Relaxed structures from a DFT study of the coincidence interface of Al-terminated θ-CuAl2(001) with Ti(0001)

They can include metastable forms and reference structures, such as a clean host or a free molecule. Learned potentials proposed many of the starting structures, and made any amorphous part.

A slab (Al46Cu23Ti60), relaxed in r2SCAN with the first 15 atoms held:
129
Lattice="6.0007 6.0007 0 -12.0015 6.0007 0 0 0 30.4872" pbc="T T F"
Ti -1.2 1.2 24.487
Ti -4 2 24.487
Ti 0.8 3.2 24.487
Ti -2 4 24.487
Ti -4.801 4.801 24.487
Ti 2.8 5.201 24.487
Ti -7.601 5.601 24.487
Ti 0 6.001 24.487
Ti -10.401 6.401 24.487
Ti -2.8 6.801 24.487
Ti -5.601 7.601 24.487
Ti -8.401 8.401 24.487
Ti -0.8 8.801 24.487
Ti -3.6 9.601 24.487
Ti -6.401 10.401 24.487
Cu -3.25 1.678 7.256
Cu -0.213 4.629 7.341
Cu -6.219 4.72 7.445
Cu -9.285 7.674 7.476
Cu -3.247 7.687 7.502
Cu -6.196 10.565 7.452
Al -5.271 2.67 8.416
Al -2.228 3.672 8.391
Al 1.771 5.654 8.38
Al 4.731 6.588 8.37
Al -1.22 6.655 8.473
Al 0.704 2.606 8.551
Al -10.218 5.634 8.589
Al -4.195 5.657 8.603
Al -7.292 6.663 8.552
Al -5.265 8.574 8.642
Al -8.265 9.668 8.597
Al -2.231 9.693 8.569
Cu -3.249 1.673 9.615
Cu -0.232 4.664 9.746
Cu -6.235 4.688 9.836
Cu -6.231 10.641 9.835
Cu -9.246 7.656 9.878
Cu -3.223 7.674 9.901
Al -1.169 2.576 10.772
Al -4.195 3.721 10.808
Al 3.693 5.601 10.783
Al 0.697 6.718 10.774
Al 1.81 3.711 10.91
Al -8.29 5.596 10.928
Al -2.26 5.649 10.926
Al -1.165 8.613 10.942
Al -11.28 6.685 10.981
Al -5.257 6.702 11.033
Al -7.222 8.643 11.034
Al -4.181 9.724 10.965
Cu -3.274 1.637 11.969
Cu -0.271 4.719 12.16
Cu -6.151 4.634 12.293
Cu -3.204 7.585 12.333
Cu -9.281 7.714 12.347
Cu -6.225 10.658 12.324
Al -2.455 3.773 12.908
Al -1.291 0.672 13.076
Al 0.562 2.603 13.146
Al 1.906 5.502 13.105
Al -7.202 6.688 13.111
Al 0.591 8.385 13.11
Al -5.212 8.656 13.187
Al -2.202 9.639 13.243
Al -10.126 5.608 13.299
Al -8.038 9.46 13.701
Al -4.356 5.775 13.758
Al -1.591 6.407 13.808
Cu -3.173 1.809 14.369
Cu -0.141 4.62 14.649
Cu -6.475 5.05 14.89
Cu -8.894 7.299 14.958
Cu -3.478 7.94 14.973
Al -6.233 7.633 15.32
Al -5.895 10.66 15.286
Al 3.437 5.526 15.392
Al -0.575 1.563 15.474
Al 1.68 3.324 15.468
Al -2.286 3.953 15.52
Al 0.881 6.699 15.46
Al -1.112 8.507 15.539
Al -8.922 4.618 15.595
Al -4.731 3.473 15.735
Ti -4.374 6.181 16.796
Ti -7.988 9.305 16.819
Ti -1.429 6.031 17.006
Ti -2.925 1.609 17.078
Ti -7.72 6.689 17.385
Ti 1.587 1.646 17.543
Ti -5.344 8.95 17.464
Ti -0.634 3.313 17.598
Ti -6.515 4.402 17.612
Ti 1.666 5.071 17.574
Ti 5.084 5.76 17.61
Ti -2.666 8.56 17.704
Ti 0.347 7.864 17.827
Ti -3.382 4.12 17.945
Ti -10.056 5.058 17.943
Ti -5.628 7.103 19.406
Ti -2.844 6.53 19.601
Ti -8.23 8.476 19.58
Ti 0.083 5.875 19.738
Ti -0.991 1.343 19.805
Ti -3.802 1.913 19.814
Ti 1.078 3.302 19.791
Ti 3.145 5.28 19.837
Ti -7.768 5.405 19.886
Ti -6.236 10.416 19.864
Ti -4.928 4.553 20.024
Ti -10.325 6.568 20.039
Ti -1.005 8.671 19.997
Ti -3.801 9.296 20.04
Ti -1.899 3.977 20.105
Ti -4.477 6.466 22.131
Ti -1.638 5.728 22.246
Ti 3.187 6.926 22.244
Ti -7.305 7.235 22.192
Ti -0.074 0.051 22.282
Ti 1.97 2.073 22.317
Ti -0.776 2.867 22.312
Ti 3.915 4.073 22.261
Ti -6.507 4.468 22.332
Ti 1.16 4.921 22.279
Ti -9.322 5.203 22.31
Ti 0.386 7.689 22.295
Ti -3.678 3.694 22.356
Ti -2.49 8.44 22.375
Ti -5.33 9.21 22.373

A slab (Al48Cu24Ti60), relaxed in r2SCAN with the first 15 atoms held:
132
Lattice="6.0007 6.0007 0 -12.0015 6.0007 0 0 0 30.4872" pbc="T T F"
Ti 0.4 1.6 24.487
Ti -2.4 2.4 24.487
Ti -5.201 3.2 24.487
Ti 2.4 3.6 24.487
Ti -8.001 4 24.487
Ti -0.4 4.401 24.487
Ti -3.2 5.201 24.487
Ti 4.401 5.601 24.487
Ti -6.001 6.001 24.487
Ti 1.6 6.401 24.487
Ti -8.801 6.801 24.487
Ti -1.2 7.201 24.487
Ti -4 8.001 24.487
Ti -6.801 8.801 24.487
Ti -4.801 10.801 24.487
Cu -6.544 4.718 7.115
Cu -0.577 4.766 7.062
Cu 2.472 7.72 7.069
Cu -9.583 7.769 7.112
Cu -3.596 7.766 7.106
Cu -6.539 10.717 7.113
Al 0.414 2.746 8.196
Al -2.574 3.75 8.166
Al 3.432 3.758 8.238
Al -10.543 5.742 8.23
Al -4.549 5.725 8.233
Al 1.448 5.728 8.169
Al -7.603 6.7 8.186
Al 4.478 6.737 8.215
Al -1.574 6.773 8.193
Al 0.445 8.718 8.199
Al -2.572 9.767 8.224
Al -5.629 8.682 8.254
Cu -0.567 4.758 9.449
Cu -6.565 4.741 9.507
Cu -9.559 7.744 9.502
Cu 2.451 7.735 9.454
Cu -3.584 7.762 9.485
Cu -6.538 10.724 9.497
Al 0.395 0.77 10.644
Al -1.504 2.702 10.59
Al -4.502 3.781 10.605
Al 1.481 3.81 10.599
Al -8.603 5.7 10.649
Al -2.632 5.715 10.588
Al 3.419 5.676 10.605
Al 0.397 6.804 10.59
Al -1.536 8.699 10.634
Al -5.613 6.792 10.651
Al -7.504 8.696 10.659
Al -4.511 9.792 10.669
Cu -0.589 4.775 11.84
Cu 2.468 7.716 11.842
Cu -6.546 4.734 11.897
Cu -9.571 7.758 11.882
Cu -3.59 7.786 11.91
Cu -6.513 10.716 11.926
Al 0.344 2.755 12.942
Al -2.683 3.834 12.942
Al 4.531 6.729 12.946
Al -1.565 6.841 12.911
Al 3.479 3.75 13.038
Al 1.524 5.624 12.951
Al -4.565 5.786 13.028
Al -7.494 6.809 13.008
Al 0.462 8.659 12.968
Al -10.506 5.74 13.078
Al -2.538 9.768 13.076
Al -5.569 8.73 13.159
Cu -0.69 4.949 14.243
Cu 2.624 7.623 14.239
Cu -6.489 4.646 14.315
Cu -9.645 7.814 14.286
Cu -3.546 7.825 14.46
Cu -6.446 10.749 14.488
Al 0.038 1.192 15.202
Al -1.114 8.259 15.216
Al 3.355 5.324 15.328
Al -3.047 5.61 15.314
Al -4.163 10.092 15.33
Al 1.077 3.684 15.424
Al -8.378 5.957 15.441
Al -5.67 6.734 15.432
Al -7.584 8.642 15.414
Al -1.85 3.191 15.465
Al -4.644 3.318 15.511
Al 0.903 6.443 15.495
Ti -6.596 4.415 17.157
Ti -1.131 5.559 17.177
Ti 3.147 7.227 17.215
Ti -9.879 7.831 17.185
Ti -2.658 8.275 17.376
Ti -5.408 8.944 17.394
Ti -6.078 11.772 17.428
Ti -0.483 2.713 17.708
Ti -3.261 3.856 17.712
Ti 1.501 4.908 17.719
Ti -7.278 7.052 17.654
Ti 0.331 7.829 17.705
Ti -9.361 5.044 17.813
Ti -8.032 9.921 17.814
Ti -4.398 6.254 17.853
Ti 0.457 1.427 19.833
Ti -5.151 3.423 19.837
Ti -0.418 4.571 19.798
Ti 4.252 5.761 19.751
Ti -1.352 7.273 19.789
Ti -4.047 8.169 19.838
Ti -1.901 9.91 19.778
Ti -2.423 2.434 19.863
Ti 2.238 3.519 19.881
Ti -6.158 5.976 19.912
Ti 1.62 6.502 19.86
Ti -8.889 6.862 19.883
Ti -6.812 8.684 19.924
Ti -5.096 10.716 19.86
Ti -3.091 5.262 19.997
Ti -9.164 5.105 22.249
Ti -0.709 2.759 22.254
Ti -3.521 3.542 22.316
Ti -6.336 4.327 22.292
Ti 1.274 4.764 22.32
Ti -1.505 5.548 22.307
Ti -4.356 6.347 22.293
Ti 3.27 6.754 22.283
Ti -7.165 7.114 22.339
Ti 0.462 7.566 22.263
Ti -9.949 7.932 22.303
Ti -2.343 8.316 22.287
Ti -5.16 9.12 22.327
Ti -7.946 9.944 22.273
Ti -5.957 11.931 22.295

A slab (Al48Cu24Ti60), relaxed in r2SCAN with the first 15 atoms held:
132
Lattice="6.0007 6.0007 0 -12.0015 6.0007 0 0 0 30.4872" pbc="T T F"
Ti 0.4 1.6 24.487
Ti -2.4 2.4 24.487
Ti -5.201 3.2 24.487
Ti 2.4 3.6 24.487
Ti -8.001 4 24.487
Ti -0.4 4.401 24.487
Ti -3.2 5.201 24.487
Ti 4.401 5.601 24.487
Ti -6.001 6.001 24.487
Ti 1.6 6.401 24.487
Ti -8.801 6.801 24.487
Ti -1.2 7.201 24.487
Ti -4 8.001 24.487
Ti -6.801 8.801 24.487
Ti -4.801 10.801 24.487
Cu 5.533 6.006 7.043
Cu -3.4 3.075 7.093
Cu -6.499 6.033 7.089
Cu -3.334 8.948 7.108
Cu 2.539 3.022 7.157
Cu -0.457 6.017 7.26
Al -1.406 2.035 8.148
Al -5.378 10.024 8.095
Al -5.419 4.066 8.153
Al -8.476 5.005 8.205
Al 3.492 5.059 8.202
Al -10.456 7.015 8.191
Al -4.492 7.008 8.171
Al 1.541 7.04 8.244
Al -7.42 8.065 8.246
Al 0.545 4.024 8.345
Al -2.446 5.091 8.356
Al -1.336 8.038 8.383
Cu 5.537 6.022 9.413
Cu -3.407 3.012 9.453
Cu 2.556 3.018 9.548
Cu -6.49 5.995 9.486
Cu -3.455 8.966 9.485
Cu -0.412 6.011 9.699
Al -4.369 5.1 10.545
Al -7.38 9.948 10.524
Al -4.403 11.069 10.518
Al 0.509 2.078 10.615
Al -7.434 3.937 10.632
Al 3.485 6.947 10.58
Al -5.515 8.025 10.597
Al -1.355 3.996 10.743
Al -8.515 6.966 10.669
Al 0.538 8.044 10.696
Al 1.576 5.012 10.806
Al -2.449 6.969 10.781
Cu -3.395 3.01 11.823
Cu 5.54 6.08 11.793
Cu -6.484 5.997 11.872
Cu -3.511 9.002 11.892
Cu 2.559 2.971 11.992
Cu -0.358 6.07 12.205
Al -5.455 3.93 12.747
Al -5.671 9.958 12.706
Al 3.584 4.982 12.819
Al -1.324 2.195 12.983
Al -8.649 5.078 12.963
Al -4.434 6.887 12.983
Al -10.492 7.042 13.009
Al -2.455 5.086 13.061
Al 1.803 7.004 13.092
Al -1.524 8.165 13.14
Al -7.482 7.9 13.151
Al 0.746 4.093 13.413
Cu -3.485 3.092 14.234
Cu 5.389 6.041 14.239
Cu -6.511 5.607 14.265
Cu -3.982 9.104 14.285
Cu 2.672 2.942 14.706
Al -0.209 6.308 14.807
Al -5.738 3.14 15.231
Cu -4.006 5.27 15.17
Al -6.572 9.664 15.25
Al 0.32 2.103 15.316
Al -10.359 5.562 15.327
Al 3.111 5.278 15.371
Al -8.151 4.136 15.524
Al -1.568 4.145 15.479
Al -5.307 7.317 15.528
Al -2.59 7.376 15.548
Al -2.287 1.679 15.719
Al -8.039 7.017 15.715
Ti 1.031 4.421 16.812
Ti 1.025 7.314 17.043
Ti -6.157 5.11 17.086
Ti 5.652 5.85 17.112
Ti -4.405 9.357 17.105
Ti -3.599 3.662 17.407
Ti -10.148 7.747 17.461
Ti -8.184 9.753 17.525
Ti -1.255 5.798 17.613
Ti -1.393 8.668 17.696
Ti -0.863 2.712 17.756
Ti -8.852 5.397 17.813
Ti -3.943 6.536 17.756
Ti 3.163 6.316 17.874
Ti -6.547 7.695 17.855
Ti 2.147 3.695 19.606
Ti -5.317 3.244 19.745
Ti -4.872 10.929 19.714
Ti -6.002 6.02 19.84
Ti 1.273 6.423 19.755
Ti -3.996 8.265 19.778
Ti 0.389 1.52 19.853
Ti -2.638 2.334 19.86
Ti -0.509 4.394 19.924
Ti -3.16 5.05 19.864
Ti -8.702 7.088 19.874
Ti -7.959 4.036 20.015
Ti 4.36 5.569 19.973
Ti -1.372 7.22 20.008
Ti -6.735 8.953 20.076
Ti 1.249 4.73 22.234
Ti 0.467 7.542 22.22
Ti -0.771 2.7 22.284
Ti -3.551 3.529 22.294
Ti -6.29 4.348 22.278
Ti -9.149 5.208 22.288
Ti -1.522 5.518 22.336
Ti -4.303 6.384 22.255
Ti 3.223 6.712 22.326
Ti -7.096 7.132 22.319
Ti -9.937 7.952 22.277
Ti -5.071 9.181 22.28
Ti -7.964 9.91 22.328
Ti -5.955 11.92 22.263
Ti -2.324 8.343 22.356

A slab (Al48Cu24Ti60), relaxed in r2SCAN with the first 15 atoms held:
132
Lattice="6.0007 6.0007 0 -12.0015 6.0007 0 0 0 30.4872" pbc="T T F"
Ti 0.4 1.6 24.487
Ti -2.4 2.4 24.487
Ti -5.201 3.2 24.487
Ti 2.4 3.6 24.487
Ti -8.001 4 24.487
Ti -0.4 4.401 24.487
Ti -3.2 5.201 24.487
Ti 4.401 5.601 24.487
Ti -6.001 6.001 24.487
Ti 1.6 6.401 24.487
Ti -8.801 6.801 24.487
Ti -1.2 7.201 24.487
Ti -4 8.001 24.487
Ti -6.801 8.801 24.487
Ti -4.801 10.801 24.487
Cu 1.94 2.487 7.038
Cu -6.978 5.387 7.09
Cu -1.081 5.437 7.081
Cu -4.09 8.533 7.083
Cu -4.054 2.48 7.21
Cu 4.962 5.47 7.156
Al -8.069 7.412 8.087
Al -2.119 7.433 8.134
Al -0.085 3.434 8.154
Al 2.93 4.518 8.2
Al -11.041 6.46 8.209
Al -5.028 6.511 8.173
Al 0.942 6.467 8.225
Al -3.033 10.504 8.189
Al -2.064 1.458 8.302
Al -6.081 3.368 8.326
Al -3.094 4.468 8.293
Al -6.114 9.436 8.272
Cu 1.937 2.494 9.406
Cu -1.046 5.447 9.455
Cu -7.003 5.487 9.467
Cu -4.03 8.522 9.48
Cu -4.046 2.444 9.634
Cu 4.949 5.475 9.563
Al -9.105 6.435 10.515
Al -3.125 6.404 10.536
Al -7.991 9.421 10.55
Al -0.114 1.515 10.611
Al 1.01 4.547 10.568
Al -6.061 7.548 10.593
Al -1.966 9.461 10.609
Al -2.015 3.398 10.684
Al -5.002 4.492 10.713
Al -0.06 7.486 10.676
Al -5.01 10.545 10.677
Al 2.946 6.456 10.774
Cu 1.884 2.484 11.789
Cu -1.027 5.433 11.834
Cu -7.039 5.534 11.872
Cu -4.026 8.514 11.872
Cu 4.951 5.478 12.028
Cu -4.073 2.397 12.085
Al -1.93 7.528 12.717
Al -7.997 7.689 12.721
Al 2.84 4.516 12.777
Al -0.254 3.321 12.962
Al -3.143 4.431 13.022
Al -9.096 4.659 12.966
Al -11.07 6.495 12.997
Al -4.931 6.454 12.955
Al -6.098 3.557 13.098
Al -5.942 9.501 13.149
Al 0.893 6.442 13.295
Al -2.292 1.22 13.537
Cu 1.929 2.636 14.224
Cu -1.173 5.472 14.216
Cu -7.107 5.951 14.271
Cu -3.63 8.503 14.266
Cu -4.289 2.411 14.667
Cu 5.052 5.35 14.703
Al -1.008 7.832 15.172
Al -0.112 1.674 15.313
Al -3.232 6.023 15.264
Al -9.578 6.376 15.31
Al -7.707 8.598 15.251
Al -2.155 3.458 15.442
Al 2.732 4.9 15.376
Al -8.169 4.168 15.534
Al -5.404 7.333 15.512
Al -5.446 4.475 15.592
Al 0.313 4.311 15.67
Al -5.037 10.051 15.712
Ti 3.585 6.98 16.882
Ti 0.801 7.155 17.01
Ti 2.135 2.36 17.105
Ti -7.396 6.416 17.105
Ti -3.1 8.156 17.056
Ti -1.545 5.653 17.409
Ti -11.768 6.147 17.464
Ti -3.747 3.382 17.618
Ti -7.786 10.173 17.55
Ti -0.688 2.88 17.746
Ti -4.509 5.984 17.726
Ti -6.721 3.429 17.75
Ti -9.426 4.857 17.824
Ti 1.656 4.889 17.843
Ti -5.715 8.564 17.858
Ti 4.299 5.828 19.642
Ti 1.562 6.737 19.736
Ti -8.923 6.889 19.709
Ti -6.251 6 19.766
Ti -1.236 7.328 19.768
Ti -4.009 8.026 19.82
Ti 0.473 1.594 19.86
Ti -2.396 2.487 19.892
Ti -0.339 4.629 19.869
Ti -3.039 5.179 19.854
Ti -5.094 10.708 19.885
Ti -5.212 3.384 20.005
Ti 2.405 3.632 19.951
Ti -2.041 9.983 20.044
Ti -6.946 8.729 20.092
Ti -4.379 6.309 22.245
Ti 3.268 6.753 22.238
Ti 0.461 7.539 22.216
Ti -0.699 2.767 22.279
Ti -3.511 3.528 22.331
Ti 1.293 4.779 22.322
Ti -9.214 5.158 22.294
Ti -1.526 5.555 22.297
Ti -7.176 7.064 22.282
Ti -9.92 7.959 22.261
Ti -2.346 8.292 22.283
Ti -5.127 9.098 22.32
Ti -7.913 9.961 22.326
Ti -5.955 11.936 22.281
Ti -6.333 4.326 22.359

A slab (Al50Cu25Ti60), relaxed in r2SCAN with the first 15 atoms held:
135
Lattice="6.0007 6.0007 0 -12.0015 6.0007 0 0 0 30.4872" pbc="T T F"
Ti 0.4 1.6 24.487
Ti -2.4 2.4 24.487
Ti -5.201 3.2 24.487
Ti 2.4 3.6 24.487
Ti -8.001 4 24.487
Ti -0.4 4.401 24.487
Ti -3.2 5.201 24.487
Ti 4.401 5.601 24.487
Ti -6.001 6.001 24.487
Ti 1.6 6.401 24.487
Ti -8.801 6.801 24.487
Ti -1.2 7.201 24.487
Ti -4 8.001 24.487
Ti -6.801 8.801 24.487
Ti -4.801 10.801 24.487
Cu -3.869 2.573 6.658
Cu 5.156 5.544 6.736
Cu -0.911 5.606 6.735
Cu 2.132 2.536 6.816
Cu -6.928 5.625 6.758
Cu -3.86 8.51 6.783
Al -1.865 1.564 7.76
Al -5.854 3.626 7.762
Al -2.875 4.575 7.805
Al 1.121 6.563 7.785
Al 0.128 3.596 7.856
Al -8.889 4.524 7.889
Al 3.097 4.584 7.867
Al -10.841 6.541 7.925
Al -4.889 6.533 7.91
Al -1.831 7.617 7.921
Al -5.838 9.556 7.863
Al -7.86 7.615 7.954
Cu -3.863 2.562 9.037
Cu -0.877 5.576 9.142
Cu 5.12 5.571 9.11
Cu 2.112 2.577 9.214
Cu -6.922 5.547 9.159
Cu -3.895 8.537 9.191
Al -1.82 3.541 10.238
Al -4.844 4.606 10.205
Al 3.07 6.513 10.205
Al 0.083 7.612 10.216
Al 0.081 1.614 10.32
Al 1.163 4.626 10.319
Al -8.935 6.516 10.348
Al -2.933 6.509 10.316
Al -5.955 7.583 10.32
Al -7.834 9.521 10.295
Al -1.856 9.484 10.321
Al -4.85 10.598 10.287
Cu -3.872 2.569 11.397
Cu 5.1 5.542 11.523
Cu 2.171 2.571 11.626
Cu -6.896 5.515 11.564
Cu -0.88 5.6 11.568
Cu -3.921 8.553 11.597
Al -1.755 1.629 12.522
Al -5.924 3.424 12.537
Al -2.907 4.677 12.597
Al -10.823 6.509 12.617
Al 1.156 6.562 12.613
Al -6.018 9.507 12.613
Al 0.139 3.576 12.701
Al -8.97 4.566 12.736
Al 3.067 4.641 12.693
Al -4.898 6.503 12.722
Al -1.931 7.605 12.748
Al -7.82 7.504 12.773
Cu -3.723 2.586 13.703
Cu -6.887 5.286 13.997
Cu 5.05 5.55 13.996
Cu -4.159 8.562 14.038
Cu 2.305 2.641 14.109
Cu -0.837 5.69 14.061
Al -4.67 4.636 14.879
Al -4.846 10.813 14.987
Al 0.443 1.371 15.09
Al -0.532 8.279 15.148
Al -2.185 1.284 15.235
Al -8.61 6.584 15.239
Al -2.901 6.781 15.237
Al -2.159 3.933 15.251
Al -7.103 9.098 15.273
Al 0.47 3.914 15.387
Al -5.66 6.949 15.372
Al -2.54 9.87 15.38
Al 1.116 6.373 15.556
Al 3.055 4.738 15.652
Cu -4.195 2.577 15.976
Ti 2.089 2.178 17.113
Ti -6.429 4.516 17.061
Ti 5.595 5.743 17.074
Ti -5.003 9.04 17.147
Ti -1.254 5.654 17.164
Ti -0.841 2.681 17.451
Ti -9.434 5.331 17.534
Ti -4.204 6.327 17.641
Ti -7.174 7.23 17.599
Ti -2.248 8.325 17.565
Ti 3.044 6.838 17.748
Ti 1.279 4.743 17.809
Ti -3.381 3.831 17.866
Ti 0.374 7.705 17.865
Ti -7.907 9.801 17.929
Ti 0.409 1.53 19.68
Ti -7.971 4.083 19.665
Ti -5.028 10.829 19.714
Ti -5.302 3.383 19.834
Ti -0.56 4.44 19.796
Ti -6.032 5.996 19.779
Ti -8.859 6.922 19.797
Ti -4.043 8.194 19.757
Ti 2.271 3.539 19.941
Ti 4.322 5.71 19.871
Ti -1.312 7.241 19.924
Ti -2.474 2.408 19.968
Ti -3.195 5.355 19.998
Ti 1.526 6.405 20.027
Ti -6.709 8.727 19.955
Ti -0.7 2.708 22.245
Ti -5.94 11.941 22.237
Ti -3.539 3.558 22.331
Ti -6.341 4.345 22.256
Ti 1.244 4.727 22.347
Ti -9.154 5.126 22.25
Ti -1.52 5.53 22.295
Ti -4.355 6.385 22.289
Ti -7.156 7.125 22.307
Ti 0.462 7.564 22.337
Ti -9.944 7.905 22.276
Ti -2.341 8.336 22.301
Ti -5.146 9.16 22.297
Ti -7.948 9.941 22.284
Ti 3.253 6.729 22.354

A slab (Al52Cu26Ti60), relaxed in r2SCAN with the first 15 atoms held:
138
Lattice="6.0007 6.0007 0 -12.0015 6.0007 0 0 0 30.4872" pbc="T T F"
Ti 0.4 1.6 24.487
Ti -2.4 2.4 24.487
Ti -5.201 3.2 24.487
Ti 2.4 3.6 24.487
Ti -8.001 4 24.487
Ti -0.4 4.401 24.487
Ti -3.2 5.201 24.487
Ti 4.401 5.601 24.487
Ti -6.001 6.001 24.487
Ti 1.6 6.401 24.487
Ti -8.801 6.801 24.487
Ti -1.2 7.201 24.487
Ti -4 8.001 24.487
Ti -6.801 8.801 24.487
Ti -4.801 10.801 24.487
Cu -1.665 3.734 6.075
Cu 1.35 6.726 6.077
Cu -10.635 6.688 6.208
Cu -4.718 6.719 6.23
Cu -7.63 9.665 6.204
Cu -1.701 9.743 6.232
Al -0.657 1.717 7.23
Al -3.689 2.75 7.16
Al 0.357 4.714 7.165
Al 3.359 5.692 7.209
Al -2.68 5.755 7.226
Al -0.658 7.733 7.215
Al 2.343 2.716 7.32
Al -5.637 10.679 7.336
Al -5.692 4.711 7.367
Al -8.665 5.714 7.399
Al -6.695 7.681 7.373
Al -3.676 8.696 7.366
Cu -1.675 3.735 8.44
Cu 1.344 6.718 8.451
Cu -10.677 6.709 8.6
Cu -4.684 6.725 8.637
Cu -7.65 9.709 8.602
Cu -1.692 9.702 8.642
Al -2.587 1.652 9.543
Al 0.387 2.783 9.624
Al -3.727 4.684 9.643
Al 2.286 4.663 9.634
Al -0.73 5.801 9.563
Al 5.281 5.762 9.708
Al -8.622 7.642 9.745
Al 0.34 8.749 9.663
Al -6.73 5.744 9.81
Al -2.622 7.663 9.782
Al -5.619 8.754 9.798
Al -3.703 10.689 9.811
Cu -1.664 3.758 10.824
Cu 1.345 6.724 10.825
Cu -10.674 6.721 11.036
Cu -4.689 6.683 11.037
Cu -7.682 9.674 10.997
Cu -1.669 9.711 11.081
Al -3.748 2.819 11.735
Al -0.745 1.699 11.923
Al 0.334 4.764 11.899
Al 3.355 5.678 12.032
Al 2.349 2.711 12.134
Al -2.611 5.802 12.083
Al -3.722 8.708 12.131
Al -5.72 10.708 12.055
Al -8.645 5.776 12.224
Al -6.721 7.65 12.238
Al -0.669 7.69 12.166
Al -5.721 4.726 12.292
Cu -1.775 3.764 13.232
Cu 1.439 6.748 13.197
Cu -4.643 6.723 13.458
Cu -10.792 6.846 13.545
Cu -7.68 9.685 13.451
Cu -1.74 9.648 13.553
Al 0.647 3.383 14.075
Al -2.183 1.365 14.162
Al -4.21 3.206 14.229
Al -4.303 10.32 14.175
Al -0.375 5.831 14.7
Al 2.674 5.019 14.84
Al -6.151 8.214 14.938
Al -3.109 5.463 14.977
Al -5.835 5.325 15.135
Al -3.283 8.053 15.113
Al -8.988 8.197 15.09
Al -6.623 11.085 15.256
Al -0.533 8.551 15.536
Cu 1.546 7.182 15.558
Al -1.541 3.555 15.667
Al 0.08 1.586 15.808
Al -8.279 4.551 15.798
Cu -10.129 6.045 15.88
Ti 1.075 4.579 17.018
Ti -3.827 3.565 17.121
Ti 3.516 6.758 17.073
Ti -4.955 9.415 17.094
Ti -7.327 7.058 17.234
Ti -1.612 5.7 17.319
Ti 3.942 3.979 17.403
Ti -4.515 6.581 17.4
Ti -6.388 4.431 17.707
Ti -9.99 7.98 17.725
Ti -2.353 8.428 17.694
Ti 0.394 7.527 17.847
Ti -5.974 11.871 17.825
Ti -0.761 2.742 18.038
Ti -9.135 5.167 18.161
Ti -3.271 5.218 19.613
Ti -6.804 8.864 19.604
Ti -2.651 2.453 19.781
Ti 2.205 3.687 19.76
Ti -0.45 4.629 19.811
Ti 4.317 5.768 19.823
Ti -6.127 6.109 19.822
Ti 1.68 6.321 19.766
Ti -4.096 8.143 19.785
Ti -5.203 3.332 19.903
Ti -1.368 7.179 19.927
Ti -8.751 7.038 19.968
Ti -4.962 10.764 20.031
Ti 0.505 1.497 20.068
Ti -1.896 9.91 20.075
Ti -4.304 6.311 22.24
Ti 0.461 7.534 22.248
Ti -7.933 9.928 22.228
Ti -0.761 2.755 22.262
Ti -3.523 3.531 22.273
Ti 1.255 4.747 22.262
Ti -9.158 5.183 22.263
Ti -1.538 5.521 22.294
Ti 3.253 6.754 22.272
Ti -7.099 7.138 22.297
Ti -5.138 9.101 22.287
Ti -6.313 4.348 22.351
Ti -9.921 7.959 22.37
Ti -2.354 8.328 22.351
Ti -5.966 11.919 22.384
